Relaxed surfaces of Sc3Te2Se2 (C2/m)

Miller indices refer to the conventional cell with roughly a = 13.1 Å, b = 3.9 Å, c = 7.0 Å, beta = 99.0°. A slab's termination, or an adsorbate's site, needn't be the most stable one. Unless it was free, the lattice is the bulk crystal's, which may come from another functional.

A (001) slab (6 Sc, 4 Se and 4 Te atoms), relaxed in r2SCAN+rVV10:
14
Lattice="3.9057 0 0 -1.9528 6.5093 0 0 0 27.0377" pbc="T T F"
Te 1.953 5.281 7.41
Sc 0 3.621 8.618
Se 1.953 1.819 9.261
Sc 0 0.029 10.013
Se 0 4.812 10.949
Sc 1.953 3.057 11.773
Te 0 1.144 12.665
Te 1.953 4.293 14.373
Sc 0 2.38 15.265
Se 1.953 0.624 16.089
Sc 1.953 5.408 17.024
Se 0 3.618 17.777
Sc 1.953 1.815 18.42
Te 0 0.156 19.628

A (31-1) slab (12 Sc, 8 Se and 8 Te atoms), relaxed in r2SCAN+rVV10:
28
Lattice="7.9952 0 0 3.7352 7.921 0 0 0 23.3261" pbc="T T F"
Te 5.87 5.969 6.948
Te 1.929 2.018 7.277
Se 6.122 1.856 7.518
Se 9.702 6.015 7.521
Sc 4.093 0.025 7.627
Sc 7.846 4.026 7.733
Sc 3.716 7.817 7.76
Te 3.953 4.031 10.145
Se 7.966 0.034 10.348
Sc 1.881 2.005 10.264
Sc 6.006 1.991 10.268
Se 7.923 3.935 10.332
Sc 9.828 5.944 10.267
Te 7.673 7.877 10.396
Te 5.885 5.976 12.93
Se 1.899 1.997 12.995
Se 9.851 5.898 12.978
Sc 3.817 3.941 13.058
Sc 7.941 3.927 13.063
Sc 3.73 7.909 13.059
Te 5.87 1.901 13.181
Sc 1.977 1.906 15.593
Sc 9.842 6.036 15.566
Sc 5.729 5.907 15.699
Se 3.7 4.076 15.809
Se 3.856 7.838 15.805
Te 7.894 3.914 16.049
Te 7.687 7.884 16.378

A (101) slab (12 Sc, 8 Se and 8 Te atoms), relaxed in r2SCAN+rVV10:
28
Lattice="3.9057 0 0 0 15.687 0 0 0 23.6461" pbc="T T F"
Se 0 12.002 7.206
Te 0 3.949 7.336
Se 0 0.019 7.483
Te 0 8.103 7.453
Sc 1.953 1.934 7.746
Sc 1.953 10.135 7.776
Sc 1.953 13.811 7.754
Sc 0 3.984 10.197
Sc 0 0.103 10.309
Sc 0 7.822 10.33
Se 1.953 2.036 10.356
Se 1.953 5.919 10.46
Te 1.953 13.652 10.469
Te 1.953 9.949 10.55
Te 0 3.883 13.096
Te 0 0.18 13.177
Se 0 7.914 13.186
Sc 1.953 6.01 13.316
Se 0 11.797 13.29
Sc 1.953 13.729 13.338
Sc 1.953 9.849 13.449
Sc 0 0.021 15.893
Sc 0 3.697 15.87
Sc 0 11.899 15.9
Te 1.953 5.729 16.193
Se 1.953 13.813 16.163
Te 1.953 9.883 16.31
Se 1.953 1.831 16.44
